Relaxed structures: amorphous SiO2/HfO2 with an oxide layer of 75% In and 25% Nb

Each slab has the added oxide between SiO2 below and HfO2 above. Learned potentials melted, quenched and relaxed it. DFT then relaxed only its middle, for up to 12 steps.

A slab (Hf24In6Nb2O110Si24), relaxed in r2SCAN:
166
Lattice="10.5 0 0 0 10.5 0 0 0 29" pbc="T T F"
O 3.003 5.303 5.229
O 2.218 7.992 5.263
O 0.328 6.162 5.462
O 0.389 10.054 5.5
O 3.007 0.001 5.792
O 3.948 2.685 5.783
Si 1.937 6.441 5.767
O 8.006 0.011 5.92
O 5.602 4.932 6.009
O 9.13 8.247 5.988
Si 1.809 9.397 6.025
Si 4.059 4.326 6.075
O 8.254 5.712 6.227
Si 9.542 6.713 6.34
Si 9.46 9.825 6.283
Si 3.913 1.186 6.502
O 5.473 0.71 6.658
Si 6.841 5.403 7.007
Si 6.946 0.243 7.164
O 2.064 6.485 7.393
O 3.537 4.511 7.556
O 1.465 8.93 7.588
O 6.519 6.773 7.83
O 9.767 10.467 7.773
O 3.166 1.264 7.947
O 10.076 6.903 7.867
O 6.835 9.361 8.034
O 7.665 1.368 8.115
O 7.048 4.171 8.062
Si 1.074 7.456 8.228
Si 9.141 1.09 8.79
Si 6.793 7.977 8.889
O 10.055 2.446 9.025
Si 2.767 4.511 8.975
O 1.108 4.651 8.975
Si 3.407 1.583 9.53
O 2.919 3.102 9.737
Si 10.376 3.866 9.718
Si 7.356 4.298 9.672
O 1.537 7.448 9.726
O 5.333 7.758 9.697
O 8.96 4.685 9.809
O 3.616 5.618 9.8
O 4.937 1.468 10.029
O 9.127 0.379 10.236
O 7.767 8.1 10.203
O 6.346 5.444 10.27
O 2.445 0.582 10.371
O 7.096 2.924 10.447
Si 4.953 6.317 10.358
O 10.261 8.568 11.124
Si 5.806 2.228 11.227
O 0.442 3.587 11.237
Si 1.182 7.782 11.25
Si 9.763 10.075 11.462
O 4.897 3.405 11.838
Si 7.655 8.311 11.821
O 2.228 8.871 11.831
Si 2.098 10.499 11.837
O 1.125 6.332 11.947
O 4.568 6.554 11.937
O 0.507 0.344 12.144
O 6.376 1.152 12.244
O 8.424 9.682 12.357
O 6.177 8.562 12.506
O 8.244 7.056 12.614
Nb 0.863 4.591 12.752
O 3.09 0.661 12.902
Si 5.064 7.5 13.173
O 9.661 5.114 13.349
In 4.77 4.436 13.555
O 2.614 4.782 13.599
Si 9.215 6.601 13.812
In 6.758 0.059 13.865
O 4.013 8.289 14.036
O 5.774 6.367 14.12
O 0.015 7.529 14.098
O 0.69 3.259 14.178
Si 3.478 0.922 14.459
O 3.461 2.519 14.688
O 6.134 3.593 14.732
O 4.938 0.332 14.929
O 7.92 1.288 15.216
O 8.643 6.52 15.335
O 2.467 0.098 15.41
O 7.384 9.149 15.357
Nb 2.296 3.89 15.487
O 10.216 0.241 15.564
In 9.959 2.303 15.62
In 6.725 7.155 15.839
In 3.875 9.012 15.963
O 3.843 4.762 16.135
O 1.172 5.443 16.096
Hf 0.277 7.274 16.058
Hf 6.778 2.667 16.221
O 1.884 8.396 16.537
O 1.383 2.75 16.63
O 8.5 3.626 16.593
Hf 8.402 10.234 16.765
O 5.306 8.031 17.111
O 9.897 8.813 17.141
Hf 1.077 10.274 17.056
O 6.924 0.978 17.583
O 6.629 5.876 17.604
O 9.859 0.971 17.834
O 9.921 6.423 17.819
O 5.655 3.28 17.91
O 2.726 0.492 17.961
Hf 4.582 5.089 18.022
O 3.005 6.489 18.113
Hf 8.448 4.979 18.276
In 1.373 5.136 18.331
O 7.878 8.777 18.641
O 3.064 3.83 18.727
O 10.271 3.961 18.723
O 0.988 9.033 19.099
Hf 6.125 7.737 19.173
Hf 9.704 7.903 19.221
Hf 2.885 1.908 19.279
Hf 6.476 1.957 19.327
Hf 9.721 2.17 19.431
O 7.917 3.437 19.399
Hf 2.662 7.96 19.438
O 4.492 8.766 19.508
O 4.971 6.096 19.763
O 8.198 6.398 19.79
O 8.13 0.961 19.94
O 4.661 1.251 19.877
O 1.061 1.419 19.911
O 1.066 6.524 19.896
O 2.859 2.33 21.506
O 6.356 2.331 21.503
O 9.858 2.333 21.503
O 2.86 7.578 21.49
O 6.363 7.582 21.489
O 9.866 7.578 21.487
O 2.863 5.049 21.689
O 6.361 5.052 21.682
O 9.862 5.051 21.687
O 2.861 10.303 21.694
O 6.36 10.305 21.698
O 9.863 10.305 21.691
Hf 1.111 0.919 21.985
Hf 4.61 0.92 21.99
Hf 8.112 0.92 21.987
Hf 1.113 6.166 21.97
Hf 4.612 6.167 21.968
Hf 8.112 6.169 21.968
Hf 2.862 3.584 23.088
Hf 6.361 3.587 23.083
Hf 9.86 3.585 23.085
Hf 2.861 8.827 23.078
Hf 6.362 8.829 23.079
Hf 9.863 8.828 23.075
O 1.111 7.53 23.446
O 4.615 7.535 23.441
O 8.114 7.536 23.441
O 1.107 2.285 23.46
O 4.613 2.288 23.463
O 8.109 2.29 23.459
O 1.112 4.728 23.503
O 4.613 4.733 23.504
O 8.108 4.734 23.502
O 1.111 9.972 23.507
O 4.608 9.976 23.513
O 8.114 9.976 23.508

A slab (Hf24In6Nb2O110Si24), relaxed in r2SCAN:
166
Lattice="10.5 0 0 0 10.5 0 0 0 29" pbc="T T F"
O 5.545 3.432 5.343
O 0.218 3.483 5.338
O 7.656 1.917 5.411
O 2.867 2.865 5.376
O 0.972 0.906 5.474
O 0.403 8.743 5.531
O 8.999 10.304 5.531
O 10.279 6.094 5.648
O 8.203 4.44 5.747
Si 1.363 2.436 5.865
Si 7.058 3.302 5.959
Si 9.795 4.607 6.098
O 2.228 7.192 6.061
Si 0.024 10.211 6.053
Si 4.264 2.882 6.222
Si 7.805 0.562 6.276
Si 0.621 7.326 6.271
O 6.435 10.212 6.272
O 4.045 9.175 6.521
O 4.459 1.349 6.751
Si 3.308 7.849 7.07
Si 5.028 10.358 7.054
O 4.31 6.599 7.359
O 1.403 2.57 7.486
O 6.815 3.069 7.53
O 4.238 3.925 7.479
O 10.083 4.404 7.71
O 0.079 10.281 7.69
O 8.265 0.832 7.821
O 2.075 5.135 7.891
O 0.199 7.421 7.856
Si 3.682 5.298 8.113
Si 1.043 3.939 8.286
O 2.537 8.238 8.458
O 5.268 10.115 8.633
Si 9.358 0.05 8.742
Si 7.196 3.292 9.059
Si 1.121 7.743 9.179
O 8.631 9.195 9.181
O 7.249 4.877 9.321
O 8.646 2.735 9.487
O 3.786 5.679 9.706
O 1.252 3.493 9.816
O 6.114 2.516 9.973
O 0.744 9.108 10.043
O 9.95 0.753 10.229
Si 5.157 9.63 10.164
O 0.979 6.574 10.255
O 4.176 8.378 10.322
O 3.664 2.981 10.527
Si 7.266 5.788 10.647
O 5.917 6.586 10.643
O 8.346 7.009 10.583
Si 8.083 8.611 10.594
Si 4.347 6.81 10.74
O 6.614 9.233 10.772
O 4.587 0.46 10.922
Si 4.906 2.065 10.928
Si 9.221 2.297 10.928
Si 2.197 3.322 11.162
Si 10.492 9.864 11.217
O 10.022 3.448 11.637
O 9.118 9.188 11.709
O 8.149 1.602 11.888
In 0.283 5.473 11.894
O 7.55 4.919 11.972
O 1.986 1.963 12.066
O 2.094 4.586 12.107
O 3.974 6.777 12.305
O 5.312 2.238 12.507
O 0.861 10.259 12.471
In 7.258 3.03 13.013
Si 1.356 1.107 13.269
O 4.73 9.167 13.263
O 6.398 7.131 13.428
O 9.78 6.35 13.487
Si 4.836 7.57 13.479
In 4.642 0.584 13.692
Hf 7.801 5.87 13.991
O 0.176 1.659 14.146
O 8.792 3.881 14.217
O 2.568 0.608 14.314
O 6.267 4.437 14.399
O 4.137 7.123 14.865
O 5.802 1.573 15.085
O 8.633 0.722 15.58
Hf 9.523 2.591 15.564
O 3.847 3.551 15.644
In 10.35 6.669 15.631
O 1.338 8.141 15.606
O 8.206 6.773 15.7
Nb 5.669 3.284 15.781
O 1.64 5.64 16.009
In 1.748 10.105 16.015
O 0.741 3.015 16.411
Hf 3.026 7.124 16.412
O 7.676 3.323 16.483
Hf 2.382 3.969 17.001
O 3.299 9.136 17.156
Nb 8.651 0.099 17.29
O 5.788 6.733 17.337
O 0.332 0.048 17.416
O 9.122 8.696 17.508
O 9.617 5.814 17.565
O 5.518 3.458 17.723
O 3.462 5.617 17.733
O 6.879 10.251 17.682
Hf 7.731 6.941 17.793
O 9.277 1.965 17.891
O 2.971 2.085 17.996
Hf 7.717 3.321 18.491
In 0.886 1.855 18.728
O 1.331 4.025 18.842
O 1.495 7.803 18.778
O 7.101 5.254 18.885
Hf 5.071 5.813 18.999
Hf 4.682 2.22 19.144
Hf 3.051 9.135 19.144
O 6.692 1.78 19.219
Hf 10.449 9.028 19.177
Hf 0.029 5.472 19.279
O 6.904 8.101 19.261
O 1.542 10.433 19.577
O 8.839 10.42 19.605
O 4.465 0.161 19.677
Hf 6.721 9.916 19.689
O 4.22 4.004 19.832
O 9.26 4.005 19.751
O 9.483 7.313 19.787
O 4.089 7.483 19.762
O 0.131 2.144 21.405
O 5.38 2.143 21.403
O 0.133 5.645 21.406
O 5.383 5.645 21.405
O 0.132 9.143 21.405
O 5.382 9.143 21.406
O 2.853 2.142 21.6
O 8.104 2.141 21.599
O 2.853 5.64 21.6
O 8.104 5.641 21.601
O 2.854 9.139 21.601
O 8.103 9.141 21.601
Hf 3.967 0.391 21.888
Hf 9.217 0.391 21.887
Hf 3.967 3.89 21.888
Hf 9.219 3.89 21.889
Hf 3.968 7.391 21.89
Hf 9.218 7.392 21.889
Hf 1.381 2.139 22.989
Hf 6.631 2.139 22.989
Hf 1.381 5.639 22.991
Hf 6.632 5.639 22.99
Hf 1.382 9.138 22.99
Hf 6.632 9.139 22.989
O 0.086 0.393 23.362
O 2.527 0.389 23.411
O 5.335 0.394 23.361
O 7.777 0.389 23.411
O 0.085 3.893 23.363
O 2.527 3.889 23.414
O 5.336 3.893 23.361
O 7.777 3.889 23.413
O 0.085 7.395 23.365
O 2.526 7.387 23.413
O 5.335 7.394 23.364
O 7.776 7.389 23.413

A slab (Hf24In6Nb2O110Si24), relaxed in r2SCAN:
166
Lattice="10.5 0 0 0 10.5 0 0 0 29" pbc="T T F"
O 1.528 5.65 5.163
O 10.086 7.745 5.263
O 4.692 8.739 5.304
O 2.846 0.21 5.412
O 0.362 1.265 5.439
O 2.357 2.89 5.365
O 7.409 8.107 5.351
O 3.949 4.829 5.788
Si 0.961 7.053 5.845
O 2.122 8.178 5.783
O 8.904 10.155 5.832
Si 1.901 1.433 5.926
Si 2.369 4.428 5.918
Si 8.849 8.543 5.984
Si 3.306 9.261 6.011
O 8.444 2.309 6.064
O 6.804 4.389 6.077
Si 5.981 8.136 6.114
Si 9.491 1.085 6.284
Si 5.364 5.053 6.558
O 5.612 6.641 6.598
Si 8.04 3.655 6.887
O 9.398 4.539 7.139
O 1.598 4.3 7.374
O 0.579 6.617 7.362
O 6.166 9.104 7.422
O 1.927 1.31 7.559
O 8.875 8.168 7.558
O 3.611 9.394 7.61
O 9.86 1.13 7.871
Si 0.256 5.11 7.877
O 5.057 4.369 7.989
O 7.438 3.297 8.364
Si 4.966 9.235 8.501
Si 0.757 1.27 8.676
O 5.308 0.302 8.901
Si 6.06 3.813 9.113
Si 8.736 8.303 9.144
O 0.074 5.047 9.433
O 7.967 9.707 9.432
O 1.037 10.472 9.644
O 7.907 7.03 9.684
O 0.852 2.425 9.808
O 5.138 2.743 9.908
O 4.773 8.468 9.9
O 10.103 8.397 9.985
Si 5.405 1.207 10.213
O 6.421 4.955 10.167
O 2.149 8.207 10.572
Si 0.86 9.201 10.613
O 6.936 1.199 10.812
Si 7.493 5.961 10.839
Si 7.568 10.216 10.92
Si 10.339 5.155 11.01
O 4.429 0.39 11.25
O 8.781 5.107 11.32
O 3.301 5.85 11.279
Si 1.005 2.51 11.432
Si 4.86 9.307 11.357
O 0.565 6.474 11.512
Si 2.124 6.888 11.549
O 6.465 9.267 11.64
O 0.595 4 11.812
O 8.84 10.103 11.93
O 2.468 2.193 12.056
O 6.815 6.568 12.133
O 10.455 1.601 12.254
O 0.809 9.551 12.273
In 4.855 6.516 12.427
O 4.216 8.529 12.578
O 2.214 7.289 13.138
Nb 9.821 0.254 13.397
Si 2.919 1.897 13.59
O 3.109 0.294 13.884
Nb 1.863 8.895 14.025
O 4.362 2.478 14.059
O 4.85 6.02 14.393
O 8.561 9.309 14.542
O 1.844 2.572 14.635
O 0.708 0.017 14.715
O 9.223 1.518 14.66
O 0.548 7.961 14.847
In 4.484 4.129 15.236
O 6.598 0.601 15.296
O 5.896 8.725 15.318
In 4.535 0.115 15.4
O 3.141 8.822 15.486
Si 7.264 9.593 15.457
Hf 0.465 1.999 15.897
In 7.69 2.358 15.874
O 6.439 3.922 15.907
Hf 4.504 7.258 15.962
O 9.487 3.438 16.23
In 9.698 8.206 16.324
O 3.305 5.567 16.352
O 7.956 9.352 16.945
O 8.923 6.521 17.271
O 4.041 0.623 17.377
O 1.056 0.821 17.448
O 1.121 3.359 17.417
O 4.24 3.364 17.446
O 5.608 6.504 17.46
O 0.815 8.667 17.603
O 4.139 8.454 17.677
O 7.947 1.423 17.776
Hf 9.89 4.674 17.803
In 5.992 4.527 17.897
Hf 2.651 4.618 18.017
O 1.03 5.915 18.012
Hf 2.54 9.677 18.014
O 7.974 4.445 18.493
Hf 7.901 9.972 18.928
Hf 4.379 1.859 19.052
Hf 0.972 1.921 19.189
Hf 7.926 6.766 19.152
O 6.599 8.361 19.249
O 9.938 3.227 19.336
Hf 4.67 7.341 19.28
Hf 0.654 7.465 19.262
O 9.259 8.403 19.267
Hf 7.978 2.513 19.429
O 2.691 3.002 19.419
O 5.995 3.032 19.383
O 3.285 5.763 19.502
O 2.507 8.326 19.53
O 2.67 0.489 19.633
O 6.342 0.536 19.714
O 9.522 0.637 19.718
O 6.15 5.859 19.778
O 9.729 5.902 19.762
O 4.465 7.011 21.349
O 0.963 1.762 21.352
O 4.464 1.761 21.354
O 7.967 1.763 21.354
O 0.966 7.01 21.352
O 7.965 7.013 21.351
O 0.969 4.485 21.548
O 4.467 4.484 21.549
O 7.967 4.486 21.547
O 0.971 9.736 21.55
O 4.467 9.734 21.549
O 7.967 9.736 21.548
Hf 2.72 0.349 21.839
Hf 6.217 0.35 21.838
Hf 9.719 0.349 21.837
Hf 2.718 5.599 21.836
Hf 6.217 5.6 21.835
Hf 9.718 5.599 21.834
Hf 0.968 3.013 22.937
Hf 4.468 3.014 22.938
Hf 7.968 3.014 22.937
Hf 0.969 8.263 22.936
Hf 4.467 8.262 22.936
Hf 7.966 8.264 22.936
O 2.715 1.721 23.309
O 6.217 1.721 23.309
O 9.718 1.717 23.309
O 2.72 6.97 23.306
O 6.216 6.97 23.306
O 9.716 6.968 23.306
O 2.718 4.162 23.366
O 6.218 4.161 23.363
O 9.718 4.159 23.359
O 2.718 9.411 23.368
O 6.217 9.411 23.364
O 9.718 9.408 23.36

A slab (Hf24In6Nb2O110Si24), relaxed in r2SCAN:
166
Lattice="10.5 0 0 0 10.5 0 0 0 29" pbc="T T F"
O 2.196 9.582 5.106
O 3.457 1.497 5.246
O 4.907 9.695 5.265
O 2.229 6.995 5.391
O 3.56 4.339 5.489
O 10.252 8.343 5.622
Si 3.481 10.419 5.677
Si 1.383 8.343 5.825
O 7.583 8.795 5.877
Si 3.714 2.834 6.175
Si 2.72 5.62 6.155
Si 6.082 9.27 6.341
O 10.402 2.577 6.386
O 9.355 0.16 6.462
O 1.267 4.969 6.476
Si 9.071 9.065 6.533
O 5.261 2.635 6.696
O 6.335 0.138 7.157
Si 9.438 1.567 7.242
Si 0.986 3.529 7.15
O 5.471 8.047 7.205
O 2.467 2.821 7.272
O 3.37 10.364 7.317
O 7.912 2.169 7.395
O 3.667 6.087 7.402
O 1.453 8.596 7.431
Si 6.341 1.71 7.512
O 9.073 8.654 8.121
Si 4.519 7.212 8.214
Si 2.511 9.425 8.335
O 0.241 3.894 8.523
O 10.253 1.353 8.636
O 9.43 6.233 8.862
O 3.45 8.221 8.925
O 5.881 2.031 9.011
Si 8.994 7.656 9.387
O 5.232 6.501 9.454
O 1.655 10.175 9.456
Si 10.037 4.872 9.622
Si 0.515 0.747 9.896
O 7.524 7.413 10.033
O 8.775 4.023 10.127
Si 5.426 1.53 10.454
O 3.863 1.141 10.581
O 9.928 8.129 10.612
O 6.333 0.199 10.663
Si 6.135 6.98 10.703
O 9.823 0.175 10.8
O 1.279 1.842 10.781
O 3.084 3.659 10.868
O 0.483 5.244 10.947
Si 2.771 2.14 11.291
O 5.706 2.774 11.465
In 7.37 3.933 11.452
O 5.67 8.274 11.569
O 6.05 5.623 11.653
Si 9.612 9.333 11.652
Si 6.524 9.652 11.864
O 8.061 9.265 12.095
In 4.232 4.542 12.226
Si 0.763 5.172 12.564
O 2.892 1.869 12.903
O 0.006 9.337 12.964
O 7.896 2.951 13.181
O 10.368 3.924 13.157
O 2.313 5.066 13.18
O 6.029 10.418 13.2
O 0.262 6.566 13.277
O 10.004 1.325 13.689
Si 9.415 2.794 13.831
O 4.608 3.498 13.997
Si 3.528 2.244 14.356
O 6.923 5.383 14.392
O 3.903 8.653 14.406
O 6.758 8.073 14.681
Nb 10.159 10.14 14.714
In 6.599 3.416 14.849
Nb 5.446 9.476 14.766
Si 0.382 6.955 14.862
O 4.305 1.011 15.098
O 9.95 8.204 15.234
O 2.423 2.878 15.366
O 8.95 3.013 15.405
Si 6.843 6.611 15.415
O 1.308 10.359 15.382
In 2.363 4.915 15.513
O 0.241 5.458 15.569
O 1.873 7.21 15.572
O 8.821 0.293 15.915
In 2.759 9.072 16.117
O 8.186 6.489 16.381
O 5.554 6.556 16.405
O 5.677 2.873 16.5
O 5.289 9.772 16.582
In 9.252 4.613 16.682
Hf 4.951 1.261 17.286
O 3 0.09 17.59
Hf 8.81 1.497 17.557
O 2.657 5.22 17.553
O 7.881 3.502 17.781
O 0.115 0.471 17.852
O 6.916 0.922 17.917
O 0.073 3.026 17.878
O 3.438 7.966 17.997
O 0.134 8.27 18.012
O 3.505 2.591 18.09
O 7.083 8.564 18.053
Hf 8.746 7.401 18.195
Hf 1.703 1.643 18.251
Hf 5.495 7.151 18.299
O 10.134 5.777 18.381
Hf 1.649 6.84 18.422
O 7.362 6.122 18.968
O 4.999 5.464 19.166
O 5.004 0.351 19.325
O 8.76 0.404 19.443
Hf 3.502 4.173 19.371
Hf 6.934 4.207 19.456
Hf 3.44 9.592 19.477
Hf 0.009 9.728 19.498
Hf 6.887 10.011 19.457
Hf 0.105 4.207 19.587
O 1.779 0.342 19.807
O 1.715 2.969 19.933
O 1.797 5.509 19.865
O 5.3 3.135 19.997
O 1.762 8.271 19.972
O 5.233 8.398 19.955
O 8.877 8.362 19.986
O 8.782 3.424 20.089
O 0.016 4.302 21.645
O 3.515 4.301 21.646
O 7.017 4.303 21.645
O 3.512 9.549 21.627
O 0.016 9.55 21.627
O 7.014 9.55 21.629
O 0.017 1.779 21.836
O 3.52 1.776 21.835
O 7.019 1.779 21.837
O 0.016 7.024 21.828
O 3.517 7.024 21.83
O 7.016 7.024 21.829
Hf 1.769 2.893 22.131
Hf 5.268 2.893 22.132
Hf 8.767 2.895 22.131
Hf 1.767 8.142 22.112
Hf 5.267 8.141 22.111
Hf 8.767 8.14 22.112
Hf 0.018 0.304 23.215
Hf 3.518 0.303 23.215
Hf 7.019 0.304 23.216
Hf 0.016 5.56 23.224
Hf 3.516 5.561 23.225
Hf 7.016 5.561 23.226
O 1.765 4.269 23.6
O 5.266 4.269 23.6
O 8.765 4.269 23.601
O 1.766 6.71 23.645
O 5.266 6.711 23.647
O 8.766 6.71 23.647
O 1.768 9.516 23.58
O 5.265 9.515 23.578
O 8.77 9.513 23.579
O 1.768 1.454 23.651
O 5.27 1.453 23.654
O 8.768 1.453 23.653

A slab (Hf24In6Nb2O110Si24), relaxed in r2SCAN:
166
Lattice="10.5 0 0 0 10.5 0 0 0 29" pbc="T T F"
O 2.8 1.732 5.08
O 3.78 4.45 5.173
O 2.109 9.531 5.313
O 5.702 6.305 5.428
O 2.849 6.98 5.505
Si 4.111 5.93 5.824
Si 3.501 2.99 5.862
O 8.087 7.658 5.899
Si 2.239 0.499 6.011
O 0.204 7.961 6.211
Si 1.842 8.138 6.154
O 8.111 5.045 6.301
Si 7.133 6.383 6.301
O 0.777 1.049 6.438
O 4.866 2.257 6.353
O 9.102 10.183 6.416
O 8.94 2.442 6.726
Si 9.228 8.556 6.668
Si 9.775 1.052 7.025
O 2.535 3.349 7.127
O 3.264 0.193 7.292
Si 8.142 3.76 7.326
O 4.159 5.885 7.448
O 6.579 3.515 7.604
O 2.259 8.384 7.723
Si 5.511 2.351 7.827
O 6.653 6.576 7.843
O 4.837 8.443 7.857
Si 3.508 9.333 8.186
Si 5.133 6.892 8.291
O 8.918 8.432 8.259
O 6.283 1.079 8.473
O 9.939 0.973 8.645
Si 2.794 3.078 8.696
O 8.663 4.085 8.837
O 4.367 2.756 8.896
O 1.814 1.917 9.281
O 2.366 4.448 9.406
O 6.829 9.043 9.519
O 4.151 9.965 9.589
Si 5.912 10.38 9.59
Si 8.233 8.171 9.661
O 8.239 6.568 9.815
O 4.688 6.865 9.812
Si 0.403 1.367 9.899
Si 8.936 5.131 10.101
O 0.057 5.274 10.396
O 0.784 0.039 10.771
Si 1.625 4.918 10.759
O 9.091 8.705 10.899
O 10.225 2.384 10.991
O 5.863 0.267 11.141
O 5.952 3.18 11.236
O 2.629 6.106 11.285
Si 4.215 6.536 11.323
O 8.068 4.674 11.385
O 5.425 5.635 11.843
In 4 9.881 11.85
O 1.713 3.736 11.863
Si 6.556 4.48 11.934
O 4.192 7.87 12.261
Si 0.453 2.857 12.44
Si 0.808 10.371 12.404
Si 9.167 8.301 12.484
In 5.849 1.778 12.636
O 2.124 9.486 12.74
O 9.728 6.847 12.823
O 0.941 1.382 13.043
O 7.653 8.512 13.025
O 3.978 1.013 13.053
O 10.079 9.562 13.069
O 10.2 3.758 13.504
O 6.677 4.225 13.55
In 2.836 7.733 14.02
O 7.095 1.27 14.053
O 3.072 5.657 14.101
In 10.289 5.615 14.445
O 6.62 6.721 14.648
Si 7.292 8.188 14.577
O 0.955 7.468 14.836
In 3.027 0.739 14.907
O 2.974 2.823 15.105
O 3.649 9.218 15.164
O 6.305 9.252 15.175
Nb 6.688 4.91 15.323
O 8.705 8.243 15.408
Si 6.696 1.508 15.587
Nb 3.051 4.562 15.601
O 8.536 5.301 15.752
O 6.569 3.113 15.896
O 5.186 0.948 16.015
O 4.87 5.279 16.048
Hf 10.482 8.694 16.013
O 1.233 10.438 15.982
O 1.309 5.121 16.082
O 7.989 1.042 16.434
Hf 5.074 9.5 16.693
O 10.468 7.222 17.49
O 5.757 7.738 17.553
O 3.186 4.524 17.809
In 8.56 5.899 17.823
O 10.028 9.66 17.841
O 6.657 4.976 17.909
O 3.025 7.02 17.901
O 3.22 9.698 17.869
Hf 1.453 0.346 18.015
O 10.134 4.588 18.026
O 6.622 10.052 18.074
O 2.44 1.959 18.243
Hf 1.39 5.733 18.209
Hf 4.8 6.009 18.168
Hf 8.449 0.53 18.258
O 10.35 1.551 18.604
O 8.062 2.228 19.218
O 5.088 2.277 19.182
O 8.286 7.41 19.178
Hf 3.362 3.181 19.413
Hf 9.951 3.297 19.491
Hf 6.569 3.53 19.457
Hf 3.167 8.442 19.483
Hf 10.096 8.352 19.465
Hf 6.467 8.593 19.452
O 1.239 7.152 19.717
O 1.391 4.311 19.849
O 4.859 7.233 19.79
O 1.353 9.775 19.824
O 4.823 4.706 19.893
O 8.379 4.6 19.993
O 4.795 9.711 20.014
O 8.411 9.797 19.966
O 3.098 3.377 21.581
O 6.598 3.376 21.583
O 10.098 3.378 21.585
O 3.099 8.626 21.582
O 6.598 8.627 21.583
O 10.097 8.628 21.581
O 3.099 0.653 21.777
O 6.599 0.654 21.779
O 10.098 0.655 21.779
O 3.099 5.904 21.779
O 6.6 5.903 21.779
O 10.1 5.906 21.775
Hf 1.348 4.792 22.067
Hf 4.848 4.792 22.067
Hf 8.349 4.791 22.066
Hf 1.347 10.042 22.064
Hf 4.849 10.041 22.066
Hf 8.347 10.042 22.066
Hf 3.099 2.127 23.165
Hf 6.598 2.129 23.167
Hf 10.099 2.127 23.167
Hf 3.099 7.377 23.166
Hf 6.6 7.376 23.166
Hf 10.099 7.376 23.165
O 1.352 3.422 23.539
O 4.845 3.422 23.54
O 8.345 3.423 23.541
O 1.347 8.672 23.537
O 4.848 8.671 23.539
O 8.347 8.672 23.539
O 1.348 0.981 23.589
O 4.848 0.981 23.591
O 8.349 0.983 23.591
O 1.347 6.231 23.591
O 4.849 6.231 23.591
O 8.351 6.231 23.591
